Relaxed structures: Fm-3m BaTe(100) on I4/mmm Ca4P2O(001)

4 cells of BaTe(100) on 5 of Ca4P2O(001), with [01-1] along [2-10]; the film is strained by +1.0% and +1.0% in the plane and +0.0% along its normal. The learned potential PET-MAD placed the film on the substrate, for up to three pairs of terminations. DFT then relaxed up to 6 Å on each side of the interface, with the rest of the substrate held and the rest of the film rigid, and the same atoms of each slab alone.

The interface (24 Ba, 60 Ca, 15 O, 30 P and 24 Te atoms), relaxed in r2SCAN+rVV10:
153
Lattice="4.4829 8.9659 0 -8.9659 4.4829 0 0 0 53.76" pbc="T T F"
Ca 0.003 0.005 6.514
Ca -4.48 4.488 6.514
Ca 0.002 4.488 6.514
Ca -4.48 8.971 6.514
Ca 0.003 8.971 6.514
P -2.247 2.239 6.962
P -6.73 6.722 6.962
P -2.247 6.722 6.962
P 2.236 6.722 6.962
P -2.247 11.205 6.962
Ca -0.003 2.241 9.027
Ca -6.727 4.482 9.024
O -4.484 4.481 8.983
Ca -2.244 4.482 9.024
O -0.001 4.481 8.983
Ca 2.239 4.482 9.024
Ca -4.486 6.724 9.027
Ca -0.003 6.724 9.027
O -4.484 8.964 8.983
Ca -2.244 8.965 9.024
O -0.001 8.964 8.983
Ca 2.239 8.965 9.024
O 4.482 8.964 8.983
Ca -4.486 11.207 9.027
Ca -0.003 11.207 9.027
P -2.241 2.241 11.083
P -6.724 6.724 11.083
P -2.241 6.724 11.083
P 2.241 6.724 11.083
P -2.241 11.207 11.083
Ca 0 0 11.643
Ca -4.483 4.483 11.643
Ca 0 4.483 11.643
Ca -4.483 8.966 11.643
Ca 0 8.966 11.643
Ca -2.241 2.241 13.946
Ca -6.724 6.724 13.946
Ca -2.241 6.724 13.946
Ca 2.241 6.724 13.946
Ca -2.241 11.207 13.946
P 0 0 14.506
P -4.483 4.483 14.506
P 0 4.483 14.506
P -4.483 8.966 14.506
P 0 8.966 14.506
Ca -4.483 2.241 16.546
O -2.241 2.241 16.546
Ca 0 2.241 16.546
Ca -6.724 4.483 16.546
Ca -2.241 4.483 16.546
Ca 2.241 4.483 16.546
O -6.724 6.724 16.546
Ca -4.483 6.724 16.546
O -2.241 6.724 16.546
Ca 0 6.724 16.546
O 2.241 6.724 16.546
Ca -2.242 8.966 16.546
Ca 2.241 8.966 16.546
Ca -4.483 11.207 16.546
O -2.241 11.207 16.546
P 0 0 18.587
P -4.483 4.483 18.587
P 0 4.483 18.587
P -4.483 8.966 18.587
P 0 8.966 18.587
Ca -2.241 2.241 19.147
Ca -6.724 6.724 19.147
Ca -2.241 6.724 19.147
Ca 2.241 6.724 19.147
Ca -2.241 11.207 19.147
Ca 0 0 21.45
Ca -4.483 4.483 21.45
Ca 0 4.483 21.45
Ca -4.483 8.966 21.45
Ca 0 8.966 21.45
P -2.241 2.241 22.01
P -6.724 6.724 22.01
P -2.241 6.724 22.01
P 2.241 6.724 22.01
P -2.241 11.207 22.01
Ca -4.49 2.251 23.949
Ca 0.008 6.713 23.949
Ca -2.251 8.957 23.948
Ca 2.252 8.973 23.95
O 0.001 8.966 23.976
O -0.018 0.037 24.125
Ca -0.001 2.284 24.1
Ca -6.766 4.48 24.097
O -4.52 4.464 24.124
O 0.039 4.5 24.126
Ca -4.481 6.681 24.099
O -4.464 8.927 24.118
Ca -6.681 8.968 24.099
Ca -2.241 4.482 24.216
Ca -4.482 11.206 24.212
P -2.404 2.254 26.104
P -2.076 6.71 26.102
P 2.256 6.887 26.101
P -2.257 11.044 26.102
P -6.721 6.723 26.25
Ca 0 8.966 26.309
Ca -0.352 0.267 26.666
Ca -4.757 4.126 26.669
Ca 0.276 4.838 26.667
Ca -4.123 8.691 26.67
Ba -6.717 6.719 29.619
Ba -2.234 4.473 29.712
Ba -4.474 11.202 29.717
Te -1.049 1.014 29.791
Te -5.496 3.42 29.791
Te 1.027 5.534 29.791
Te -3.418 7.941 29.791
Ba 0.01 8.957 29.938
Ba -1.075 1.119 33.246
Ba -5.599 3.394 33.246
Te -2.234 4.477 33.229
Ba 1.132 5.56 33.246
Ba -3.391 7.835 33.246
Te -4.475 11.202 33.23
Te -6.716 6.719 33.253
Te 0.008 8.96 33.278
Te -1.113 1.116 36.752
Te -5.596 3.357 36.752
Ba -2.233 4.478 36.752
Te 1.129 5.599 36.752
Ba -6.716 6.72 36.752
Te -3.354 7.84 36.752
Ba 0.008 8.961 36.752
Ba -4.475 11.202 36.752
Ba -1.113 1.116 40.262
Ba -5.596 3.357 40.262
Te -2.233 4.478 40.262
Ba 1.129 5.599 40.262
Te -6.716 6.72 40.262
Ba -3.354 7.84 40.262
Te 0.008 8.961 40.262
Te -4.475 11.202 40.262
Te -1.111 1.119 43.757
Te -5.594 3.36 43.757
Ba -2.229 4.479 43.777
Te 1.13 5.602 43.757
Ba -6.712 6.72 43.777
Te -3.353 7.843 43.757
Ba 0.013 8.962 43.777
Ba -4.47 11.203 43.777
Ba -1.111 1.111 47.167
Ba -5.593 3.353 47.167
Te -2.233 4.476 47.247
Ba 1.131 5.594 47.167
Te -6.716 6.718 47.247
Ba -3.352 7.836 47.167
Te 0.009 8.959 47.247
Te -4.474 11.201 47.247

The strained slab of Fm-3m BaTe(100) alone (24 Ba and 24 Te atoms), relaxed in r2SCAN+rVV10:
48
Lattice="4.4829 8.9659 0 -8.9659 4.4829 0 0 0 30.72" pbc="T T F"
Te -1.112 1.116 6.618
Te -5.595 3.357 6.618
Te 1.13 5.599 6.618
Te -3.353 7.839 6.618
Ba -2.231 4.473 6.698
Ba -6.714 6.715 6.698
Ba 0.01 8.956 6.7
Ba -4.472 11.197 6.698
Ba -1.11 1.114 10.089
Ba -5.595 3.357 10.09
Te -2.233 4.481 10.111
Ba 1.129 5.598 10.089
Te -6.716 6.723 10.113
Ba -3.352 7.839 10.09
Te 0.009 8.964 10.111
Te -4.474 11.206 10.111
Te -1.112 1.119 13.607
Te -5.595 3.36 13.607
Ba -2.233 4.481 13.607
Te 1.13 5.601 13.607
Ba -6.716 6.722 13.607
Te -3.353 7.843 13.607
Ba 0.009 8.964 13.607
Ba -4.474 11.205 13.607
Ba -1.112 1.119 17.118
Ba -5.595 3.36 17.118
Te -2.233 4.481 17.118
Ba 1.13 5.601 17.118
Te -6.716 6.722 17.118
Ba -3.353 7.843 17.118
Te 0.009 8.964 17.118
Te -4.474 11.205 17.118
Te -1.111 1.121 20.612
Te -5.594 3.363 20.612
Ba -2.228 4.481 20.633
Te 1.131 5.604 20.612
Ba -6.711 6.723 20.633
Te -3.352 7.846 20.612
Ba 0.014 8.964 20.633
Ba -4.469 11.206 20.633
Ba -1.11 1.114 24.023
Ba -5.593 3.355 24.023
Ba 1.132 5.597 24.023
Ba -3.351 7.838 24.023
Te -2.232 4.479 24.102
Te -6.715 6.721 24.102
Te 0.009 8.962 24.102
Te -4.474 11.204 24.102
